Relaxed structures: P-421m BaS3(100) on Immm K2PtS2(011)

3 cells of BaS3(100) on 4 of K2PtS2(011), with [011] along [3-11]; the film is strained by +0.6% and −2.3% in the plane and +0.5% along its normal. The learned potential PET-MAD placed the film on the substrate, for up to three pairs of terminations. DFT then relaxed up to 6 Å on each side of the interface, with the rest of the substrate held and the rest of the film rigid, and the same atoms of each slab alone.

The interface (18 Ba, 32 K, 16 Pt and 86 S atoms), relaxed in r2SCAN+rVV10:
152
Lattice="-5.4152 5.8401 0 -9.0253 -5.8401 0 0 0 56" pbc="T T F"
K -9.026 -4.552 6.741
K -10.831 1.288 6.741
K -7.221 1.288 6.741
K -3.611 1.288 6.741
S -10.834 -1.982 7.107
S -7.224 -1.982 7.107
S -3.614 -1.982 7.107
S -5.419 3.858 7.107
Pt -12.641 -1.1 8.352
Pt -9.031 -1.1 8.352
Pt -5.42 -1.1 8.352
Pt -1.81 -1.1 8.352
S -10.834 -0.167 9.576
S -7.224 -0.167 9.576
S -3.614 -0.167 9.576
S -5.419 5.673 9.576
K -10.831 -3.364 10.109
K -7.221 -3.364 10.109
K -9.026 2.476 10.109
K -5.416 2.476 10.109
K -12.635 -0.407 12.229
K -9.025 -0.407 12.229
K -5.415 -0.407 12.229
K -1.805 -0.407 12.229
S -9.025 -3.615 12.735
S -10.83 2.225 12.735
S -7.22 2.225 12.735
S -3.61 2.225 12.735
Pt -10.83 -2.688 13.958
Pt -7.22 -2.688 13.958
Pt -9.025 3.152 13.958
Pt -5.415 3.152 13.958
S -12.635 -1.76 15.182
S -9.025 -1.76 15.182
S -5.415 -1.76 15.182
S -7.22 4.08 15.182
K -9.025 -4.969 15.688
K -10.83 0.871 15.688
K -7.22 0.871 15.688
K -3.61 0.871 15.688
K -10.83 -1.983 17.852
K -7.22 -1.983 17.852
K -3.61 -1.983 17.852
K -5.415 3.857 17.852
S -12.635 0.649 18.358
S -9.025 0.649 18.358
S -5.415 0.649 18.358
S -1.805 0.648 18.358
Pt -9.025 -4.264 19.582
Pt -10.83 1.576 19.582
Pt -7.22 1.576 19.582
Pt -3.61 1.576 19.582
S -10.83 -3.336 20.805
S -7.22 -3.336 20.805
S -9.025 2.504 20.805
S -5.415 2.504 20.805
K -12.635 -0.705 21.311
K -9.025 -0.705 21.311
K -5.415 -0.705 21.311
K -1.805 -0.705 21.311
K -9.002 -3.598 23.456
K -10.84 2.237 23.478
K -7.194 2.242 23.451
K -3.611 2.265 23.518
S -10.782 -0.962 23.98
S -7.203 -0.925 24
S -3.574 -0.9 23.973
S -5.422 4.909 23.997
Pt -12.611 -0.054 25.211
Pt -9.001 -0.017 25.247
Pt -5.396 -0.03 25.245
Pt -1.779 -0.006 25.267
S -8.944 -4.981 26.441
S -10.838 0.816 26.535
S -7.181 0.864 26.464
S -3.612 0.815 26.591
K -9.019 3.365 26.583
K -10.757 -2.472 26.765
K -7.289 -2.309 27.005
K -5.527 3.515 27.036
S -9.11 -0.827 29.32
S -1.351 1.278 29.408
S -7.829 3.107 29.383
S -7.515 -0.144 30.448
S -8.754 -3.883 30.507
S -6.289 3.889 30.515
Ba -3.829 -0.21 30.644
Ba -10.382 1.628 30.72
Ba -11.609 -2.178 30.93
S -6.577 -1.536 31.743
S -13.26 0.488 31.732
S -5.405 2.433 31.757
S -8.681 3.224 32.838
S -9.825 -0.643 32.896
S -2.082 1.224 32.858
Ba -8.293 -3.19 34.043
Ba -7.089 0.712 34.046
S -11.337 -1.39 34.119
S -3.59 0.519 34.101
S -10.169 2.493 34.092
Ba -5.926 4.61 34.07
S -5.624 -1.91 35.308
S -12.242 0.037 35.308
S -4.42 1.984 35.308
S -8.897 -0.792 36.309
S -1.075 1.155 36.309
S -7.693 3.102 36.309
S -8.568 -3.941 37.509
Ba -11.63 -2.175 37.539
Ba -3.808 -0.228 37.539
S -7.365 -0.047 37.509
Ba -10.427 1.719 37.539
S -6.162 3.846 37.509
S -6.516 -1.466 38.761
S -13.134 0.481 38.761
S -5.312 2.428 38.761
S -9.864 -0.643 39.762
S -2.042 1.303 39.762
S -8.661 3.25 39.762
Ba -8.329 -3.151 40.993
S -11.393 -1.387 40.969
S -3.571 0.559 40.969
Ba -7.126 0.742 40.993
S -10.189 2.506 40.969
Ba -5.922 4.636 40.993
S -5.624 -1.91 42.213
S -12.242 0.037 42.213
S -4.42 1.984 42.213
S -8.897 -0.792 43.213
S -1.075 1.155 43.213
S -7.693 3.102 43.213
S -8.57 -3.95 44.396
S -7.366 -0.057 44.396
S -6.163 3.837 44.396
Ba -11.601 -2.182 44.47
Ba -3.779 -0.235 44.47
Ba -10.398 1.712 44.47
S -6.498 -1.494 45.63
S -13.117 0.453 45.63
S -5.295 2.399 45.63
S -9.97 -0.609 46.798
S -2.148 1.338 46.798
S -8.767 3.284 46.798
Ba -8.267 -3.156 47.716
Ba -7.064 0.738 47.716
Ba -5.86 4.631 47.716
S -11.525 -1.315 48.058
S -3.703 0.631 48.058
S -10.321 2.578 48.058
S -5.829 -1.823 49.2
S -12.448 0.123 49.2
S -4.626 2.07 49.2

The strained slab of P-421m BaS3(100) alone (18 Ba and 54 S atoms), relaxed in r2SCAN+rVV10:
72
Lattice="-5.4152 5.8401 0 -9.0253 -5.8401 0 0 0 33.6" pbc="T T F"
S -9.042 -0.779 6.874
S -1.22 1.167 6.873
S -7.838 3.114 6.874
S -8.707 -3.943 8.031
S -7.504 -0.05 8.032
S -6.3 3.844 8.031
Ba -11.545 -2.229 8.337
Ba -3.723 -0.282 8.337
Ba -10.342 1.665 8.337
S -6.575 -1.499 9.277
S -13.193 0.447 9.277
S -5.372 2.394 9.276
S -9.816 -0.686 10.421
S -1.994 1.26 10.421
S -8.612 3.207 10.421
Ba -8.251 -3.201 11.573
S -11.324 -1.419 11.649
S -3.502 0.528 11.649
Ba -7.048 0.692 11.573
S -10.121 2.475 11.649
Ba -5.844 4.585 11.573
S -5.575 -1.922 12.851
S -12.194 0.025 12.851
S -4.372 1.972 12.851
S -10.052 -4.697 13.851
S -8.848 -0.804 13.851
S -7.645 3.089 13.851
S -8.52 -3.953 15.051
Ba -11.582 -2.187 15.081
Ba -3.76 -0.24 15.081
S -7.316 -0.059 15.051
Ba -10.379 1.707 15.081
S -6.113 3.834 15.051
S -6.467 -1.478 16.303
S -13.086 0.469 16.303
S -5.264 2.416 16.303
S -9.816 -0.656 17.304
S -1.994 1.291 17.304
S -8.612 3.238 17.304
Ba -8.281 -3.163 18.535
S -11.344 -1.399 18.511
S -3.522 0.547 18.511
Ba -7.077 0.73 18.535
S -10.141 2.494 18.511
Ba -5.874 4.623 18.535
S -5.575 -1.922 19.755
S -12.194 0.025 19.755
S -4.372 1.972 19.755
S -10.052 -4.697 20.756
S -8.848 -0.804 20.756
S -7.645 3.089 20.756
S -8.521 -3.962 21.938
S -7.318 -0.069 21.938
S -6.115 3.824 21.938
Ba -11.553 -2.194 22.012
Ba -3.731 -0.247 22.012
Ba -10.349 1.7 22.012
S -6.45 -1.506 23.172
S -13.069 0.44 23.172
S -5.247 2.387 23.172
S -9.922 -0.621 24.34
S -2.1 1.325 24.34
S -8.719 3.272 24.34
Ba -8.219 -3.168 25.258
Ba -7.015 0.726 25.258
Ba -5.812 4.619 25.258
S -11.476 -1.328 25.6
S -3.654 0.619 25.6
S -10.273 2.566 25.6
S -5.781 -1.836 26.742
S -12.399 0.111 26.742
S -4.577 2.058 26.742
